Relaxed point defects in Ti5NbC4 (C2/m)

Each is one defect in a periodic cell, named by the atoms that it adds and removes. Nearby atoms may have rearranged, and its site needn't be the most stable one. Unless it was free, the lattice is the bulk crystal's, which may come from another functional.

One C vacancy (C35Nb9Ti45, net moment 0.5 μB), relaxed in r2SCAN:
89
Lattice="0 -9.316 0 -8.2203 4.658 5.9705 -28.1647 0 5.9918" pbc="T T T"
Ti -2.493 -7.757 1.064
Ti -2.503 -4.658 1.081
Ti -2.493 -1.559 1.064
Ti -5.007 -6.209 2.112
Ti -5.007 -3.107 2.112
Ti -5.007 0 2.107
C -9.573 -7.763 2.417
C -9.576 -4.658 2.423
C -9.573 -1.553 2.417
Nb -7.437 -4.658 2.986
Nb -7.434 -1.551 2.988
Nb -7.434 1.551 2.988
Nb -14.096 -6.261 3.062
Nb -14.096 -3.055 3.062
C -11.946 -6.206 3.545
C -11.946 -3.11 3.545
C -11.937 0 3.543
C -5.293 -4.658 3.557
C -5.293 -1.551 3.55
C -5.293 1.551 3.55
Ti -16.514 -7.77 3.871
Ti -9.862 -6.214 3.867
Ti -16.494 -4.658 3.859
Ti -9.862 -3.102 3.867
Ti -16.514 -1.546 3.871
Ti -9.862 0 3.859
C -14.442 -4.658 4.539
C -7.8 -3.104 4.544
C -14.44 -1.568 4.54
C -7.801 0 4.539
C -14.44 1.568 4.54
C -7.8 3.104 4.544
C -21.098 -6.206 4.559
C -21.098 -3.11 4.559
C -21.119 0 4.632
Ti -19.012 -6.205 4.915
Ti -12.365 -4.658 4.891
Ti -19.012 -3.111 4.915
Ti -12.342 -1.544 4.91
Ti -19.032 0 4.941
Ti -12.342 1.544 4.91
Ti -21.514 -7.686 5.935
Ti -21.514 -1.63 5.935
Ti -28.167 -6.207 5.996
Ti -21.52 -4.658 5.985
Ti -28.167 -3.109 5.996
Ti -14.862 -3.112 5.99
Ti -28.156 0 6.001
Ti -14.854 0 5.965
Ti -14.862 3.112 5.99
Ti -24.016 -6.242 7.049
Ti -17.365 -4.658 7.036
Ti -24.016 -3.074 7.049
Ti -17.352 -1.556 7.04
Ti -24.144 0 7.008
Ti -17.352 1.556 7.04
C -28.583 -7.76 7.423
C -21.937 -6.24 7.406
C -28.588 -4.658 7.425
C -15.29 -4.658 7.4
C -21.937 -3.076 7.406
C -28.583 -1.556 7.423
C -15.285 -1.551 7.402
C -15.285 1.551 7.402
Ti -26.529 -4.658 8.104
Ti -19.879 -3.086 8.082
Ti -26.521 -1.555 8.096
Ti -19.826 0 8.084
Ti -26.521 1.555 8.096
Ti -19.879 3.086 8.082
C -31.092 -6.21 8.417
C -24.445 -4.658 8.386
C -31.092 -3.106 8.417
C -24.437 -1.551 8.411
C -31.092 0 8.394
C -24.437 1.551 8.411
Nb -22.296 -4.658 8.94
Nb -28.95 -6.205 8.97
Nb -28.95 -3.111 8.97
Nb -28.952 0 8.975
C -26.812 -3.109 9.546
C -26.808 0 9.539
C -26.812 3.109 9.546
Ti -31.381 -1.549 9.846
Ti -31.381 1.549 9.846
Ti -31.383 -4.658 9.878
Ti -33.897 -3.102 10.898
Ti -33.887 0 10.893
Ti -33.897 3.102 10.898
